Relaxed surfaces of Pb3O6Cs (Cmcm)

Miller indices refer to the conventional cell with roughly a = 10.4 Å, b = 6.0 Å, c = 13.4 Å. A slab's termination, or an adsorbate's site, needn't be the most stable one. Unless it was free, the lattice is the bulk crystal's, which may come from another functional.

A (001) slab (4 Cs, 24 O and 12 Pb atoms), relaxed in r2SCAN:
40
Lattice="5.9244 0 0 0.0015 10.2622 0 0 0 30.9613" pbc="T T F"
Cs 3.868 6.907 8.553
O 4.942 1.695 10.697
O 2.001 3.482 10.729
O 4.916 5.212 10.757
O 2.004 6.852 10.825
O 4.914 8.483 10.789
O 1.994 10.189 10.766
Pb 2.968 1.706 11.713
Pb 0.002 3.418 11.717
Pb 0.004 0.002 11.767
Pb 2.967 5.124 11.911
Pb 0.015 6.834 11.932
Pb 2.955 8.565 11.961
O 1.016 1.732 12.812
O 3.986 0.021 12.895
O 3.965 3.393 12.86
O 0.976 5.086 12.929
O 3.952 6.843 13.006
O 0.947 8.571 12.964
Cs 1.98 3.378 15.418
Cs 4.943 8.509 15.543
O 0.989 1.712 17.956
O 3.908 3.44 17.997
O 3.939 10.217 18.033
O 1.024 5.152 18.066
O 3.979 6.863 18.15
O 1.004 8.524 18.102
Pb 2.976 1.703 19.029
Pb 5.917 3.433 19
Pb 0.006 10.255 19.051
Pb 2.967 5.133 19.195
Pb 0.006 6.837 19.248
Pb 2.965 8.549 19.245
O 4.965 1.721 20.137
O 1.953 0.081 20.204
O 1.951 3.352 20.172
O 4.955 5.057 20.196
O 4.964 8.613 20.233
O 1.98 6.826 20.264
Cs 0.905 1.776 22.408

A (001) slab (2 Cs, 12 O and 6 Pb atoms), relaxed in r2SCAN with the first 7 atoms held:
20
Lattice="5.9251 0 0 -2.9626 5.1304 0 0 0 28.3958" pbc="T T F"
Pb 0 0 11.835
Pb 2.963 1.718 11.835
Pb 0 3.412 11.835
O 3.934 0 12.915
O 0.995 1.697 12.912
O -1.968 3.434 12.912
Cs 1.991 0 15.481
Cs 3.942 0 8.551
O 2.001 0 10.678
O 4.925 1.691 10.679
O 1.962 3.44 10.679
O 3.94 0 17.991
O 1.002 1.697 17.99
O -1.961 3.434 17.99
Pb 0.004 0 19.09
Pb 2.97 1.713 19.093
Pb 0.008 3.418 19.093
O 1.981 0 20.084
O -0.981 1.71 20.078
O 1.981 3.421 20.078
